Relaxed crystal structures

YMgAg (P-62m), relaxed in r2SCAN:
{"group": "P-62m", "cell": {"a": 7.699, "c": 4.118}, "sites": [["Y", "3f", 0.413, 0, 0], ["Mg", "3g", 0.7552, 0, 0.5], ["Ag", "1a", 0, 0, 0], ["Ag", "2d", "1/3", "2/3", 0.5]]}

ScMgAg (P-62m), relaxed in r2SCAN:
{"group": "P-62m", "cell": {"a": 7.575, "c": 3.755}, "sites": [["Sc", "3f", 0.4085, 0, 0], ["Mg", "3g", 0.742, 0, 0.5], ["Ag", "1a", 0, 0, 0], ["Ag", "2d", "1/3", "2/3", 0.5]]}

ScMgAu (P-62m), relaxed in r2SCAN:
{"group": "P-62m", "cell": {"a": 7.353, "c": 3.859}, "sites": [["Sc", "3f", 0.4089, 0, 0], ["Mg", "3g", 0.745, 0, 0.5], ["Au", "1a", 0, 0, 0], ["Au", "2d", "1/3", "2/3", 0.5]]}

ScMgAg (I4mm), relaxed in r2SCAN:
{"group": "I4mm", "cell": {"a": 3.281, "c": 11.487}, "sites": [["Ag", "2a", 0, 0, 0], ["Sc", "2a", 0, 0, 0.6566], ["Mg", "2a", 0, 0, 0.3553]]}

ScMgAg (P4/nmm), relaxed in r2SCAN:
{"group": "P4/nmm", "origin": 2, "cell": {"a": 3.4, "c": 10.631}, "sites": [["Sc", "2c", 0.25, 0.25, 0.0996], ["Ag", "2c", 0.25, 0.25, 0.7409], ["Mg", "2c", 0.25, 0.25, 0.4053]]}

ScMgAg (P4/nmm), no spin, relaxed in r2SCAN:
{"group": "P4/nmm", "origin": 2, "cell": {"a": 3.266, "c": 11.665}, "sites": [["Sc", "2c", 0.25, 0.25, 0.1039], ["Ag", "2c", 0.25, 0.25, 0.7374], ["Mg", "2c", 0.25, 0.25, 0.4051]]}

ScMgAg (P4/mmm), relaxed in r2SCAN:
{"group": "P4/mmm", "cell": {"a": 3.349, "c": 11.034}, "sites": [["Ag", "1a", 0, 0, 0], ["Sc", "2h", 0.5, 0.5, 0.1562], ["Mg", "2g", 0, 0, 0.3553], ["Ag", "1d", 0.5, 0.5, 0.5]]}
